Relaxed crystal structures

Ni3O2(BO3) (Pbam), relaxed in r2SCAN+U:
{"group": "Pbam", "cell": {"a": 9.059, "b": 12.252, "c": 2.95}, "sites": [["Ni", "2a", 0, 0, 0], ["Ni", "2d", 0, 0.5, 0.5], ["Ni", "4g", 0.0003, 0.2802, 0], ["Ni", "4h", 0.2412, 0.1141, 0.5], ["B", "4h", 0.2757, 0.3615, 0.5], ["O", "4h", 0.851, 0.0415, 0.5], ["O", "4g", 0.383, 0.0799, 0], ["O", "4h", 0.3518, 0.2642, 0.5], ["O", "4g", 0.1101, 0.1434, 0], ["O", "4h", 0.1232, 0.3599, 0.5]]}

NiO2 (Fd-3m), relaxed in r2SCAN+U:
{"group": "Fd-3m", "origin": 2, "cell": {"a": 7.832}, "sites": [["Ni", "16d", 0.5, 0.5, 0.5], ["O", "32e", 0.2632, 0.2632, 0.2632]]}

Ni15O16 (I4/mmm), relaxed in r2SCAN+U:
{"group": "I4/mmm", "cell": {"a": 8.311, "c": 8.36}, "sites": [["Ni", "2b", 0, 0, 0.5], ["Ni", "4c", 0, 0.5, 0], ["Ni", "8h", 0.2467, 0.2467, 0], ["Ni", "16n", 0, 0.2466, 0.247], ["O", "4e", 0, 0, 0.2644], ["O", "8i", 0.275, 0, 0], ["O", "8j", 0.2402, 0.5, 0], ["O", "4d", 0, 0.5, 0.25], ["O", "8f", 0.25, 0.25, 0.25]]}

Mg3Ni4O8 (R-3m), relaxed in r2SCAN+U:
{"group": "R-3m", "cell": {"a": 5.892, "c": 14.345}, "sites": [["Ni", "3a", 0, 0, 0], ["Ni", "9e", 0.5, 0, 0], ["Mg", "9d", 0.5, 0, 0.5], ["O", "6c", 0, 0, 0.2484], ["O", "18h", 0.151, 0.849, 0.0755]]}

Ni3O4 (Cmmm), relaxed in r2SCAN+U:
{"group": "Cmmm", "cell": {"a": 5.943, "b": 8.2, "c": 2.847}, "sites": [["Ni", "2a", 0, 0, 0], ["Ni", "4f", 0.25, 0.25, 0.5], ["O", "4i", 0, 0.2271, 0], ["O", "4h", 0.2067, 0, 0.5]]}

MgNi2O4 (Pmma), relaxed in r2SCAN+U:
{"group": "Pmma", "cell": {"a": 5.929, "b": 2.861, "c": 8.217}, "sites": [["Mg", "2b", 0, 0.5, 0], ["Ni", "2d", 0, 0.5, 0.5], ["Ni", "2e", 0.25, 0, 0.2501], ["O", "2e", 0.25, 0, 0.0214], ["O", "2e", 0.25, 0, 0.4766], ["O", "4j", 0.0431, 0.5, 0.2518]]}

Ni5SnO8 (Cmmm), relaxed in r2SCAN+U:
{"group": "Cmmm", "cell": {"a": 5.923, "b": 8.38, "c": 5.946}, "sites": [["Sn", "2a", 0, 0, 0], ["Ni", "2d", 0, 0, 0.5], ["Ni", "8m", 0.25, 0.25, 0.2591], ["O", "4i", 0, 0.2429, 0], ["O", "4j", 0, 0.2229, 0.5], ["O", "8o", 0.2193, 0, 0.2712]]}

MgNi2O4 (Imma), relaxed in r2SCAN+U:
{"group": "Imma", "cell": {"a": 5.715, "b": 8.226, "c": 5.917}, "sites": [["Mg", "4a", 0, 0, 0], ["Ni", "4b", 0, 0, 0.5], ["Ni", "4c", 0.25, 0.25, 0.25], ["O", "4e", 0, 0.25, 0.0418], ["O", "4e", 0, 0.25, 0.4566], ["O", "8g", 0.25, 0.0227, 0.25]]}

MgNi2O4 (Cccm), relaxed in r2SCAN+U:
{"group": "Cccm", "cell": {"a": 5.922, "b": 8.225, "c": 5.717}, "sites": [["Ni", "4a", 0, 0, 0.25], ["Mg", "4e", 0.25, 0.25, 0], ["Ni", "4f", 0.25, 0.75, 0], ["O", "8h", 0, 0.2273, 0.25], ["O", "8l", 0.2072, 0.9986, 0]]}

MgNi2O4 (P4122), relaxed in r2SCAN+U:
{"group": "P4_122", "cell": {"a": 5.878, "c": 8.036}, "sites": [["Ni", "4a", 0, 0.2412, 0], ["Ni", "4b", 0.5, 0.2448, 0], ["Mg", "4c", 0.2525, 0.2525, 0.375], ["O", "8d", 0.9809, 0.2321, 0.2323], ["O", "8d", 0.5398, 0.2296, 0.2526]]}
